Relaxed point defects in InNaSSe (R3m)

Each is one defect in a periodic cell, named by the atoms that it adds and removes. Nearby atoms may have rearranged, and its site needn't be the most stable one. Unless it was free, the lattice is the bulk crystal's, which may come from another functional.

One S vacancy (In12Na12S11Se12, charge +2), loosely relaxed in r2SCAN:
47
Lattice="-7.8197 2.2574 -6.8016 -1.9549 -7.9008 -6.8016 -9.7747 1.1287 6.8016" pbc="T T T"
Na -9.772 -3.201 -10.136
S -5.893 -5.605 -8.193
S -11.715 -2.298 -8.221
S -7.809 -2.302 -8.196
In -15.694 -4.508 -6.772
In -13.714 -1.145 -6.796
In -9.766 -1.119 -6.779
In -7.836 2.247 -6.755
In -11.97 -4.382 -6.651
In -7.578 -4.372 -6.595
Se -7.896 -6.744 -5.348
Se -9.792 -3.464 -5.344
Se -11.788 -0.032 -5.268
Se -3.927 -6.771 -5.211
Se -17.656 -3.426 -5.177
Se -7.83 -0.018 -5.209
Se -13.788 -3.364 -5.138
Se -5.75 -3.316 -5.123
Na -9.939 1.038 -3.347
Na -5.697 1.035 -3.335
Na -9.78 -5.655 -3.236
Na -13.661 -5.649 -3.223
Na -5.871 -5.639 -3.249
Na -15.68 -2.276 -3.16
Na -11.739 -2.27 -3.229
Na -7.824 -2.267 -3.241
Na -3.852 -2.217 -3.194
Na -13.698 1.126 -3.231
S -9.712 -1.106 -1.454
S -11.68 2.307 -1.459
S -11.717 -4.515 -1.429
S -7.825 -4.515 -1.399
S -13.676 -1.121 -1.425
S -5.898 -1.09 -1.421
S -1.948 -1.118 -1.421
S -15.634 2.269 -1.426
In -11.715 0.01 -0.057
In -13.625 -3.377 0.024
In -9.803 -3.438 0.034
In -15.605 0.046 0.022
In -3.9 0.008 0.023
In -7.826 -0.268 0.147
Se -9.713 1.163 1.404
Se -11.69 -2.208 1.547
Se -13.625 1.143 1.537
Se -7.855 -2.353 1.66
Na -9.768 -1.106 3.589

One S vacancy (In12Na12S11Se12, charge -2), relaxed in r2SCAN:
47
Lattice="-7.8197 2.2574 -6.8016 -1.9549 -7.9008 -6.8016 -9.7747 1.1287 6.8016" pbc="T T T"
In -9.781 -5.639 -13.514
Na -9.741 -3.236 -9.973
S -11.743 -1.994 -8.362
S -5.552 -5.784 -8.329
S -7.797 -1.944 -8.317
In -11.426 -4.655 -7.116
In -8.114 -4.633 -7.121
In -15.619 -4.521 -6.787
In -3.953 -4.508 -6.76
In -13.62 -1.193 -6.788
In -5.911 -1.136 -6.76
In -9.761 -1.127 -6.742
Se -13.602 -3.492 -5.356
Se -5.969 -3.438 -5.329
Se -11.766 0.019 -5.208
Se -7.842 -6.865 -5.143
Se -3.888 -6.747 -5.107
Se -17.601 -3.39 -5.14
Se -9.794 -3.263 -5.125
Se -7.822 0.068 -5.104
Na -13.543 -5.688 -3.284
Na -9.746 -5.575 -3.273
Na -7.814 -2.256 -3.258
Na -3.993 -2.189 -3.316
Na -5.869 -5.626 -3.2
Na -11.754 -2.272 -3.246
Na -13.8 1.058 -3.239
Na -9.907 1.133 -3.206
Na -5.733 1.166 -3.172
Na -15.629 -2.363 -3.137
S -11.972 2.137 -1.552
S -11.651 -4.509 -1.386
S -7.815 -4.471 -1.42
S -13.673 -1.156 -1.433
S -9.699 -1.068 -1.377
S -5.951 -1.021 -1.379
S -15.651 2.339 -1.37
S -1.954 -1.09 -1.33
In -9.787 -3.416 0.038
In -11.729 0.052 -0.01
In -3.902 0.061 0.066
In -7.805 -0.196 0.281
Se -11.749 -2.238 1.546
Se -13.714 1.101 1.589
Se -7.827 -2.445 1.657
Se -9.75 1.021 1.651
Na -9.814 -1.033 3.575

One S vacancy (In12Na12S11Se12, charge -1, atomic moments summing to 0.7 μB), relaxed in r2SCAN:
47
Lattice="-7.8197 2.2574 -6.8016 -1.9549 -7.9008 -6.8016 -9.7747 1.1287 6.8016" pbc="T T T"
In -9.777 -5.636 -13.532
Na -9.746 -3.247 -10.009
S -5.691 -5.731 -8.301
S -11.724 -2.084 -8.319
S -7.813 -2.038 -8.289
In -11.45 -4.575 -6.983
In -8.139 -4.585 -7.014
In -15.61 -4.525 -6.786
In -3.961 -4.502 -6.769
In -13.639 -1.195 -6.791
In -5.892 -1.14 -6.777
In -9.764 -1.105 -6.747
Se -13.592 -3.488 -5.335
Se -5.998 -3.445 -5.332
Se -7.857 -6.821 -5.194
Se -17.598 -3.403 -5.153
Se -11.782 0.028 -5.23
Se -3.896 -6.749 -5.14
Se -9.8 -3.242 -5.088
Se -7.817 0.051 -5.144
Na -13.607 -5.666 -3.262
Na -9.756 -5.58 -3.253
Na -3.971 -2.226 -3.297
Na -9.894 1.091 -3.256
Na -5.868 -5.628 -3.22
Na -15.628 -2.343 -3.156
Na -11.766 -2.254 -3.225
Na -7.807 -2.252 -3.237
Na -13.739 1.109 -3.215
Na -5.742 1.122 -3.218
S -11.829 2.19 -1.517
S -11.685 -4.504 -1.388
S -7.813 -4.49 -1.416
S -13.671 -1.138 -1.442
S -9.701 -1.079 -1.381
S -5.935 -1.051 -1.393
S -1.95 -1.09 -1.369
S -15.631 2.32 -1.386
In -9.788 -3.424 0.041
In -11.719 0.042 -0.014
In -3.904 0.058 0.042
In -7.801 -0.224 0.257
Se -11.743 -2.24 1.549
Se -13.696 1.096 1.576
Se -9.728 1.069 1.598
Se -7.823 -2.433 1.671
Na -9.793 -1.063 3.574

One Se vacancy (In12Na12S12Se11, charge -2), loosely relaxed in r2SCAN:
47
Lattice="-7.8197 2.2574 -6.8016 -1.9549 -7.9008 -6.8016 -9.7747 1.1287 6.8016" pbc="T T T"
Na -9.909 -3.323 -10.026
S -9.763 -5.608 -8.293
S -5.934 -5.624 -8.306
S -7.831 -2.247 -8.301
S -11.751 -2.245 -8.196
In -15.535 -4.576 -7.026
In -11.715 -4.504 -6.799
In -7.82 -4.505 -6.824
In -9.76 -1.065 -6.791
In -13.755 -1.132 -6.746
In -19.24 -4.305 -6.503
Se -7.871 -6.756 -5.265
Se -9.805 -3.396 -5.258
Se -5.859 -3.37 -5.311
Se -13.805 -3.412 -5.24
Se -11.733 -0.024 -5.212
Se -4.068 -6.695 -5.14
Se -7.82 -0.207 -5.121
Na -5.857 -5.615 -3.272
Na -13.581 1.115 -3.295
Na -9.718 1.071 -3.274
Na -13.719 -5.678 -3.194
Na -9.857 -5.617 -3.169
Na -7.861 -2.338 -3.183
Na -15.552 -2.179 -3.194
Na -11.711 -2.195 -3.228
Na -3.953 -2.223 -3.196
Na -5.924 1.023 -3.214
S -11.898 -4.37 -1.6
S -15.456 2.165 -1.578
S -7.708 -4.607 -1.545
S -11.613 2.205 -1.474
S -13.666 -1.078 -1.419
S -9.744 -1.132 -1.364
S -5.87 -1.139 -1.408
S -2.004 -1.143 -1.411
In -13.649 -3.401 -0.016
In -11.691 -0.061 0.027
In -7.856 -0.046 0.04
In -3.879 0.006 0.021
In -15.652 0.052 -0.014
In -9.825 -3.81 0.359
Se -9.801 1.162 1.588
Se -13.745 1.276 1.555
Se -11.834 -2.166 1.701
Se -7.736 -2.203 1.696
Na -9.787 -1.081 3.587

One Se vacancy (In12Na12S12Se11, charge -1, atomic moments summing to 0.7 μB), loosely relaxed in r2SCAN:
47
Lattice="-7.8197 2.2574 -6.8016 -1.9549 -7.9008 -6.8016 -9.7747 1.1287 6.8016" pbc="T T T"
Na -9.894 -3.326 -9.997
S -9.754 -5.611 -8.281
S -5.912 -5.627 -8.277
S -7.822 -2.239 -8.275
S -11.758 -2.242 -8.196
In -15.517 -4.593 -6.999
In -11.71 -4.508 -6.799
In -7.826 -4.507 -6.814
In -9.764 -1.054 -6.789
In -13.74 -1.137 -6.744
In -19.256 -4.273 -6.533
Se -7.872 -6.779 -5.264
Se -9.796 -3.368 -5.259
Se -5.881 -3.374 -5.279
Se -3.998 -6.715 -5.171
Se -13.793 -3.42 -5.242
Se -7.797 -0.062 -5.171
Se -11.746 -0.018 -5.204
Na -5.869 -5.621 -3.269
Na -13.66 1.12 -3.291
Na -9.731 1.069 -3.262
Na -13.707 -5.673 -3.212
Na -9.839 -5.607 -3.21
Na -7.847 -2.293 -3.209
Na -15.544 -2.198 -3.174
Na -11.716 -2.204 -3.23
Na -3.925 -2.233 -3.204
Na -5.89 1.021 -3.187
S -11.87 -4.394 -1.58
S -7.775 -4.593 -1.485
S -15.528 2.232 -1.504
S -11.626 2.213 -1.486
S -9.746 -1.151 -1.383
S -5.866 -1.152 -1.406
S -13.668 -1.071 -1.413
S -1.963 -1.113 -1.394
In -13.673 -3.39 -0.015
In -11.676 -0.06 0.017
In -7.86 -0.053 0.022
In -15.652 0.039 0.001
In -3.882 -0.006 0.027
In -9.851 -3.813 0.292
Se -7.821 -2.284 1.646
Se -9.788 1.149 1.578
Se -13.723 1.236 1.554
Se -11.796 -2.228 1.653
Na -9.79 -1.089 3.587

One In vacancy (In11Na12S12Se12, charge -3), relaxed in r2SCAN:
47
Lattice="-7.8197 2.2574 -6.8016 -1.9549 -7.9008 -6.8016 -9.7747 1.1287 6.8016" pbc="T T T"
Na -9.777 -3.429 -10.105
S -9.75 -5.629 -8.253
S -5.862 -5.639 -8.262
S -7.814 -2.256 -8.264
S -11.729 -2.282 -8.213
In -15.752 -4.526 -6.753
In -11.727 -4.516 -6.78
In -7.795 -4.501 -6.798
In -13.692 -1.134 -6.781
In -9.721 -1.031 -6.786
Se -7.841 -6.774 -5.251
Se -9.784 -3.403 -5.257
Se -5.846 -3.376 -5.277
Se -4.002 -6.729 -5.171
Se -13.693 -3.415 -5.239
Se -17.524 -3.349 -5.157
Se -7.827 -0.108 -5.165
Se -11.768 -0.024 -5.182
Na -5.869 -5.652 -3.253
Na -7.824 -2.261 -3.25
Na -5.9 1.144 -3.304
Na -9.708 1.163 -3.312
Na -15.637 -2.259 -3.247
Na -3.983 -2.304 -3.241
Na -11.722 -2.19 -3.24
Na -13.622 1.1 -3.238
Na -13.609 -5.687 -3.102
Na -9.833 -5.672 -3.128
S -7.792 -4.498 -1.454
S -11.699 -4.285 -1.526
S -2.153 -1.245 -1.526
S -15.426 2.172 -1.522
S -13.679 -1.124 -1.389
S -9.748 -1.071 -1.401
S -5.885 -1.112 -1.408
S -11.665 2.25 -1.403
In -13.605 -3.466 0.025
In -11.736 -0.007 0.034
In -7.82 0.001 0.024
In -3.799 -0.005 0.017
In -15.668 0.11 0.026
In -9.842 -3.483 0.052
Se -7.844 -2.255 1.562
Se -11.718 -2.232 1.639
Se -13.654 1.122 1.638
Se -9.777 1.126 1.619
Na -9.762 -1.045 3.696

One In vacancy (In11Na12S12Se12, charge -2, atomic moments summing to 0.6 μB), relaxed in r2SCAN:
47
Lattice="-7.8197 2.2574 -6.8016 -1.9549 -7.9008 -6.8016 -9.7747 1.1287 6.8016" pbc="T T T"
Na -9.754 -3.407 -10.079
S -9.75 -5.628 -8.239
S -5.842 -5.622 -8.248
S -11.739 -2.288 -8.22
S -7.789 -2.246 -8.249
In -11.734 -4.515 -6.772
In -7.799 -4.503 -6.805
In -13.704 -1.141 -6.765
In -9.757 -1.058 -6.833
In -15.754 -4.521 -6.743
Se -7.822 -6.768 -5.255
Se -9.768 -3.385 -5.258
Se -4.011 -6.706 -5.187
Se -17.561 -3.37 -5.151
Se -13.698 -3.419 -5.231
Se -5.864 -3.383 -5.229
Se -7.81 -0.123 -5.186
Se -11.748 -0.012 -5.2
Na -15.645 -2.264 -3.267
Na -11.714 -2.193 -3.252
Na -13.622 1.106 -3.253
Na -9.737 1.147 -3.258
Na -5.867 1.153 -3.275
Na -5.907 -5.665 -3.2
Na -7.86 -2.288 -3.192
Na -3.968 -2.303 -3.232
Na -13.599 -5.688 -3.106
Na -9.83 -5.671 -3.129
S -11.682 -4.292 -1.536
S -2.137 -1.236 -1.512
S -15.425 2.19 -1.537
S -7.801 -4.506 -1.434
S -13.68 -1.128 -1.403
S -9.756 -1.075 -1.391
S -5.894 -1.119 -1.418
S -11.671 2.247 -1.396
In -15.614 0.123 -0.052
In -13.567 -3.429 -0.049
In -11.717 0.006 0.047
In -7.824 -0.006 0.032
In -3.839 -0.018 -0.029
In -9.836 -3.486 0.06
Se -7.85 -2.26 1.57
Se -11.74 -2.241 1.623
Se -13.669 1.104 1.624
Se -9.761 1.135 1.621
Na -9.764 -1.036 3.689

One interstitial S atom (In12Na12S13Se12, charge -2), loosely relaxed in r2SCAN:
49
Lattice="-7.8197 2.2574 -6.8016 -1.9549 -7.9008 -6.8016 -9.7747 1.1287 6.8016" pbc="T T T"
Na -9.726 -3.416 -10.027
S -5.848 -5.589 -8.319
S -7.759 -2.267 -8.311
S -9.794 -5.656 -8.151
S -11.29 -2.428 -8.113
In -7.808 -4.511 -6.816
In -7.828 2.252 -6.776
In -15.696 -4.538 -6.696
In -11.659 -4.489 -6.7
In -9.701 -1.17 -6.709
Se -5.808 -3.358 -5.466
Se -13.685 -3.34 -5.272
Se -11.757 -0.02 -5.257
Se -3.918 -6.76 -5.207
Se -7.818 -0.022 -5.215
Se -7.812 -6.676 -5.064
Se -17.716 -3.46 -5.06
Se -9.698 -3.437 -5.082
Na -9.899 -5.715 -3.259
Na -11.694 -2.263 -3.269
Na -15.601 -2.234 -3.278
Na -13.668 1.159 -3.266
Na -5.803 -5.893 -3.205
Na -13.725 -5.646 -3.238
Na -3.758 -2.184 -3.168
Na -8.04 -2.089 -3.22
Na -9.774 1.123 -3.223
Na -5.874 1.168 -3.234
S -5.964 -3.42 -2.591
S -13.574 -1.068 -1.557
S -11.838 -4.511 -1.425
S -9.761 -1.1 -1.385
S -1.906 -1.102 -1.405
S -15.691 2.162 -1.426
S -11.699 2.253 -1.385
S -8.357 -4.824 -1.294
S -5.788 -0.658 -1.288
In -5.832 -3.357 -0.163
In -13.71 -3.362 -0.114
In -15.626 -0.036 -0.11
In -11.712 0.006 -0.018
In -9.82 -3.424 0.106
In -7.76 0.055 0.117
In -3.897 0.089 0.104
Se -7.783 -2.277 1.541
Se -11.749 -2.261 1.559
Se -13.693 1.108 1.562
Se -9.812 1.11 1.632
Na -9.794 -1.166 3.563

One interstitial Se atom (In12Na12S12Se13, charge -2), loosely relaxed in r2SCAN:
49
Lattice="-7.8197 2.2574 -6.8016 -1.9549 -7.9008 -6.8016 -9.7747 1.1287 6.8016" pbc="T T T"
In -9.771 -5.645 -13.585
Na -9.723 -3.417 -10.029
S -5.85 -5.594 -8.319
S -7.765 -2.263 -8.316
S -9.8 -5.66 -8.156
S -11.279 -2.438 -8.11
In -7.824 -4.517 -6.828
In -15.691 -4.533 -6.69
In -11.661 -4.49 -6.694
In -9.695 -1.17 -6.712
Se -5.817 -3.363 -5.498
Se -3.907 -6.759 -5.214
Se -13.685 -3.353 -5.246
Se -11.736 -0.012 -5.233
Se -7.813 -0.013 -5.219
Se -7.815 -6.675 -5.065
Se -17.712 -3.457 -5.058
Se -9.705 -3.439 -5.081
Na -9.901 -5.715 -3.267
Na -11.705 -2.27 -3.26
Na -15.606 -2.238 -3.268
Na -13.672 1.158 -3.264
Na -5.785 -5.998 -3.229
Na -13.726 -5.634 -3.236
Na -3.664 -2.143 -3.187
Na -8.124 -2.027 -3.242
Na -9.772 1.127 -3.212
Na -5.874 1.168 -3.235
Se -5.965 -3.423 -2.679
S -13.579 -1.068 -1.554
S -11.831 -4.516 -1.43
S -9.77 -1.097 -1.367
S -1.899 -1.095 -1.401
S -15.688 2.169 -1.433
S -11.703 2.244 -1.366
S -8.373 -4.832 -1.294
S -5.791 -0.648 -1.282
In -13.701 -3.371 -0.123
In -5.828 -3.352 -0.112
In -15.632 -0.024 -0.119
In -11.719 0 -0.006
In -9.815 -3.421 0.113
In -7.762 0.055 0.125
In -3.897 0.092 0.104
Se -11.751 -2.265 1.563
Se -7.795 -2.271 1.57
Se -13.697 1.105 1.565
Se -9.817 1.109 1.637
Na -9.788 -1.163 3.565

One interstitial In atom (In13Na12S12Se12, charge +3), relaxed in r2SCAN:
49
Lattice="-7.8197 2.2574 -6.8016 -1.9549 -7.9008 -6.8016 -9.7747 1.1287 6.8016" pbc="T T T"
Na -9.793 -3.45 -10.027
S -11.707 -2.293 -8.253
S -5.932 -5.643 -8.239
S -7.854 -2.312 -8.24
S -9.85 -5.687 -8.148
In -7.896 -4.56 -6.769
In -19.45 -4.459 -6.764
In -11.744 -4.471 -6.778
In -4.022 -4.547 -6.781
In -15.596 -4.397 -6.807
In -9.775 -1.24 -6.786
In -5.951 -1.209 -6.784
Se -3.914 -6.808 -5.31
Se -13.685 -3.355 -5.261
Se -5.949 -3.433 -5.258
Se -11.682 0.027 -5.327
Se -7.851 0.012 -5.306
Se -7.876 -6.786 -5.189
Se -17.561 -3.374 -5.204
Se -9.813 -3.429 -5.191
Na -5.862 -5.715 -3.286
Na -15.7 -2.29 -3.265
Na -11.683 -2.208 -3.285
Na -7.891 -2.213 -3.278
Na -13.613 1.146 -3.288
Na -9.739 1.147 -3.279
Na -5.925 1.138 -3.229
Na -9.711 -5.602 -3.139
Na -13.614 -5.071 -3.058
Na -4.41 -2.552 -3.149
S -7.742 -4.464 -1.478
S -13.765 -1.173 -1.474
S -5.884 -1.092 -1.454
S -1.897 -1.09 -1.541
S -9.776 -1.099 -1.393
S -11.704 2.256 -1.406
S -11.668 -4.394 -1.316
S -15.503 2.254 -1.321
In -11.82 -0.039 -0.331
In -9.66 -3.406 0.006
In -5.821 -3.363 -0.014
In -7.789 -0.033 0.024
In -4.008 0.055 0.015
Se -7.789 -2.275 1.539
Se -13.702 1.108 1.633
Se -11.757 -2.287 1.651
Se -9.686 1.179 1.797
In -11.703 0.003 2.818
Na -9.234 -1.357 3.739

One interstitial In atom (In13Na12S12Se12, charge +1), relaxed in r2SCAN:
49
Lattice="-7.8197 2.2574 -6.8016 -1.9549 -7.9008 -6.8016 -9.7747 1.1287 6.8016" pbc="T T T"
Na -9.642 -3.404 -10.176
S -11.515 -2.328 -8.503
S -9.703 -5.601 -8.253
S -5.84 -5.625 -8.222
S -7.789 -2.246 -8.224
In -15.625 -4.499 -6.861
In -11.705 -4.515 -6.843
In -7.796 -4.5 -6.783
In -9.755 -1.13 -6.806
In -13.655 -1.114 -5.41
Se -7.842 -6.824 -5.291
Se -3.874 -6.776 -5.276
Se -9.834 -3.377 -5.289
Se -17.529 -3.348 -5.315
Se -7.806 0.03 -5.271
Se -5.859 -3.387 -5.208
Se -13.707 -3.649 -4.997
Se -11.477 0.15 -4.939
Na -5.837 -5.788 -3.438
Na -9.898 -5.719 -3.369
Na -7.933 -2.169 -3.438
Na -3.766 -2.173 -3.429
Na -5.81 1.251 -3.371
Na -9.599 1.229 -3.152
Na -13.693 -5.758 -3.141
Na -15.729 -2.308 -3.139
Na -11.606 -2.331 -3.137
Na -13.689 1.279 -3.137
S -7.972 -4.606 -1.75
S -5.819 -0.91 -1.699
S -11.708 -4.525 -1.467
S -13.658 -1.106 -1.501
S -9.684 -1.135 -1.455
S -15.644 2.284 -1.462
S -11.683 2.336 -1.455
S -1.994 -1.154 -1.413
In -5.848 -3.379 -1.182
In -9.756 -3.382 -0.054
In -11.702 -6.757 -0.014
In -13.668 -3.379 -0.013
In -15.625 0.008 -0.009
In -11.729 -0.001 -0.044
In -7.805 0.019 -0.044
In -3.901 0.018 -0.003
Se -11.71 -2.258 1.498
Se -13.671 1.148 1.492
Se -9.789 1.116 1.484
Se -8.053 -2.144 1.806
Na -9.873 -1.09 3.663

One interstitial In atom (In13Na12S12Se12, charge +2, atomic moments summing to 0.6 μB), loosely relaxed in r2SCAN:
49
Lattice="-7.8197 2.2574 -6.8016 -1.9549 -7.9008 -6.8016 -9.7747 1.1287 6.8016" pbc="T T T"
Na -9.789 -3.528 -9.932
S -5.926 -5.603 -8.208
S -11.724 -2.313 -8.206
S -7.821 -2.319 -8.203
S -9.841 -5.68 -8.134
In -15.615 -4.456 -6.755
In -3.958 -4.514 -6.758
In -9.773 -1.199 -6.835
In -5.893 -1.165 -6.754
In -13.672 -1.124 -6.765
In -11.74 -4.501 -6.718
In -7.856 -4.539 -6.72
Se -3.912 -6.828 -5.356
Se -11.689 0.026 -5.331
Se -7.875 0.024 -5.345
Se -7.819 -6.787 -5.192
Se -17.601 -3.392 -5.239
Se -13.694 -3.387 -5.207
Se -9.78 -3.385 -5.193
Se -5.889 -3.395 -5.209
Na -5.847 -5.654 -3.291
Na -15.728 -2.304 -3.276
Na -11.689 -2.259 -3.307
Na -7.819 -2.238 -3.287
Na -13.665 1.161 -3.305
Na -9.73 1.151 -3.302
Na -9.632 -5.564 -3.104
Na -4.276 -2.473 -3.059
Na -5.997 1.18 -3.133
Na -13.669 -5.216 -3.026
S -1.924 -1.102 -1.767
S -13.78 -1.182 -1.501
S -9.687 -1.154 -1.458
S -11.706 2.345 -1.463
S -7.752 -4.475 -1.414
S -11.67 -4.408 -1.367
S -5.908 -1.098 -1.409
S -15.518 2.256 -1.37
In -11.75 -0.011 -0.567
In -11.676 -6.743 -0.06
In -3.967 0.039 -0.043
In -9.714 -3.394 0.051
In -7.81 -0.017 0.078
Se -7.823 -2.266 1.591
Se -11.768 -2.494 1.832
Se -13.9 1.217 1.823
Se -9.568 1.245 1.896
In -11.722 0.001 2.351
Na -9.391 -1.329 3.768

S in place of one Na atom (In12Na11S13Se12, charge +1), loosely relaxed in r2SCAN:
48
Lattice="-7.8197 2.2574 -6.8016 -1.9549 -7.9008 -6.8016 -9.7747 1.1287 6.8016" pbc="T T T"
In -9.749 -5.582 -13.538
Na -9.768 -3.393 -10.047
S -11.673 -2.253 -8.259
S -5.849 -5.618 -8.247
S -9.77 -5.632 -8.13
S -7.897 -2.28 -8.133
In -9.758 -0.93 -6.962
In -11.779 -4.488 -6.947
In -7.734 -4.59 -6.753
In -15.675 -4.488 -6.793
In -13.689 -1.152 -6.791
In -3.927 -4.517 -6.673
In -5.889 -1.093 -6.741
Se -7.67 -6.891 -5.265
Se -13.608 -3.473 -5.271
Se -11.66 -0.12 -5.293
Se -3.893 -6.803 -5.156
Se -17.593 -3.384 -5.167
Se -5.86 -3.373 -5.199
Se -7.879 -0.051 -5.2
Se -9.777 -3.647 -5.001
S -10.143 -5.487 -3.83
Na -3.904 -2.221 -3.265
Na -13.6 -5.576 -3.214
Na -5.925 -5.638 -3.237
Na -15.657 -2.307 -3.239
Na -11.75 -2.285 -3.195
Na -7.818 -2.265 -3.175
Na -9.772 1.113 -3.235
Na -5.856 1.115 -3.233
Na -13.742 1.17 -3.232
S -5.849 -1.155 -1.469
S -13.788 -1.129 -1.489
S -1.922 -1.019 -1.488
S -7.784 -4.503 -1.384
S -15.662 2.25 -1.359
S -11.712 2.194 -1.432
S -9.779 -1.058 -1.329
S -11.82 -4.379 -1.248
In -11.926 -0.095 -0.143
In -7.709 -0.073 0.043
In -3.868 0.008 -0.012
In -9.773 -3.381 0.065
Se -7.794 -2.32 1.616
Se -11.681 -2.119 1.633
Se -13.623 1.149 1.558
Se -9.537 1.152 1.758
Na -9.703 -1.17 3.624

S in place of one Na atom (In12Na11S13Se12, charge +3), loosely relaxed in r2SCAN:
48
Lattice="-7.8197 2.2574 -6.8016 -1.9549 -7.9008 -6.8016 -9.7747 1.1287 6.8016" pbc="T T T"
Na -9.786 -3.383 -10.06
S -5.908 -5.684 -8.183
S -7.875 -2.281 -8.187
S -11.629 -2.247 -8.179
S -9.773 -5.644 -7.977
In -9.748 -0.93 -6.967
In -15.667 -4.505 -6.8
In -11.828 -4.467 -6.848
In -7.723 -4.462 -6.834
In -13.702 -1.141 -6.758
In -3.886 -4.534 -6.742
In -5.864 -1.105 -6.746
Se -11.721 0.002 -5.298
Se -4.009 -6.805 -5.223
Se -17.625 -3.409 -5.186
Se -13.671 -3.41 -5.229
Se -5.884 -3.395 -5.216
Se -7.893 -0.065 -5.234
Se -8.012 -6.662 -4.884
Se -9.779 -3.623 -4.885
S -9.779 -5.651 -3.926
Na -15.696 -2.294 -3.253
Na -3.877 -2.241 -3.291
Na -5.866 1.113 -3.259
Na -5.82 -5.61 -3.159
Na -13.707 -5.531 -3.211
Na -11.801 -2.265 -3.192
Na -7.769 -2.24 -3.16
Na -13.72 1.063 -3.193
Na -9.775 1.118 -3.244
S -1.849 -1.064 -1.572
S -13.788 -1.193 -1.488
S -11.757 -4.478 -1.378
S -7.758 -4.479 -1.385
S -9.809 -1.065 -1.395
S -5.8 -1.049 -1.385
S -15.612 2.209 -1.376
S -11.682 2.194 -1.394
In -11.93 -0.118 -0.162
In -3.727 -0.078 -0.16
In -7.823 -0.108 -0.061
In -11.665 -6.736 -0.007
In -9.78 -3.422 0
Se -11.685 -2.183 1.565
Se -7.831 -2.222 1.563
Se -13.594 1.125 1.568
Se -9.58 1.245 1.925
Na -9.686 -1.207 3.593

S in place of one Na atom (In12Na11S13Se12, charge -1), loosely relaxed in r2SCAN:
48
Lattice="-7.8197 2.2574 -6.8016 -1.9549 -7.9008 -6.8016 -9.7747 1.1287 6.8016" pbc="T T T"
Na -9.74 -3.367 -10.035
S -9.738 -5.646 -8.346
S -11.733 -2.251 -8.308
S -7.727 -2.207 -8.319
S -5.772 -5.627 -8.229
In -11.715 -4.525 -6.853
In -7.806 -4.505 -6.891
In -9.768 -1.133 -6.855
In -15.629 -4.513 -6.761
In -13.661 -1.158 -6.787
In -3.955 -4.466 -6.647
In -7.772 2.157 -6.54
Se -9.732 -3.352 -5.42
Se -7.823 -6.745 -5.305
Se -13.662 -3.42 -5.257
Se -5.903 -3.369 -5.219
Se -11.741 -0.027 -5.221
Se -3.947 -6.777 -5.112
Se -7.836 -0.079 -5.134
Se -17.503 -3.433 -5.044
Na -13.764 -5.716 -3.307
Na -11.684 -2.268 -3.321
Na -5.97 -5.643 -3.228
Na -7.931 -2.438 -3.226
Na -15.543 -2.254 -3.228
Na -3.901 -2.262 -3.23
Na -9.789 1.085 -3.214
Na -5.819 1.069 -3.23
Na -13.705 1.237 -3.215
S -11.225 -4.939 -2.9
S -9.744 -1.224 -1.466
S -5.837 -1.141 -1.457
S -11.73 2.27 -1.481
S -13.612 -1.157 -1.425
S -1.913 -1.102 -1.361
S -7.778 -4.484 -1.333
S -15.619 2.235 -1.308
S -11.615 -4.567 -0.967
In -7.787 -0.004 -0.064
In -15.619 0.012 0.013
In -11.693 -0.033 -0.031
In -3.913 0.005 0.067
In -9.636 -3.361 0.211
Se -9.764 1.064 1.395
Se -13.653 1.082 1.579
Se -11.711 -2.242 1.671
Se -7.752 -2.212 1.652
Na -9.688 -0.928 3.584

S in place of one Na atom (In12Na11S13Se12, charge +2, atomic moments summing to 0.7 μB), loosely relaxed in r2SCAN:
48
Lattice="-7.8197 2.2574 -6.8016 -1.9549 -7.9008 -6.8016 -9.7747 1.1287 6.8016" pbc="T T T"
Na -9.774 -3.39 -10.049
S -5.862 -5.646 -8.229
S -11.662 -2.248 -8.237
S -9.789 -5.631 -8.058
S -7.899 -2.3 -8.128
In -9.759 -0.923 -6.958
In -11.814 -4.461 -6.917
In -7.715 -4.566 -6.78
In -19.509 -4.474 -6.781
In -15.673 -4.507 -6.802
In -13.687 -1.141 -6.781
In -3.901 -4.527 -6.732
In -5.877 -1.1 -6.731
Se -13.645 -3.439 -5.254
Se -11.673 -0.093 -5.276
Se -7.744 -6.833 -5.211
Se -3.909 -6.798 -5.201
Se -17.6 -3.394 -5.19
Se -5.868 -3.388 -5.205
Se -7.874 -0.058 -5.206
Se -9.831 -3.63 -4.903
S -9.995 -5.553 -3.865
Na -3.884 -2.222 -3.271
Na -5.853 1.113 -3.253
Na -13.694 -5.559 -3.195
Na -5.893 -5.631 -3.221
Na -15.687 -2.298 -3.243
Na -7.791 -2.259 -3.166
Na -11.792 -2.241 -3.17
Na -13.73 1.142 -3.224
Na -9.769 1.118 -3.245
S -13.792 -1.162 -1.489
S -1.904 -1.036 -1.503
S -7.772 -4.494 -1.38
S -5.808 -1.116 -1.439
S -15.643 2.221 -1.373
S -11.701 2.198 -1.425
S -11.759 -4.435 -1.346
S -9.772 -1.032 -1.344
In -11.926 -0.108 -0.162
In -9.767 -3.39 0.026
In -7.721 -0.076 0.003
In -3.847 -0.015 -0.009
Se -7.809 -2.265 1.595
Se -11.691 -2.163 1.584
Se -13.596 1.129 1.558
Se -9.588 1.217 1.886
Na -9.719 -1.196 3.624
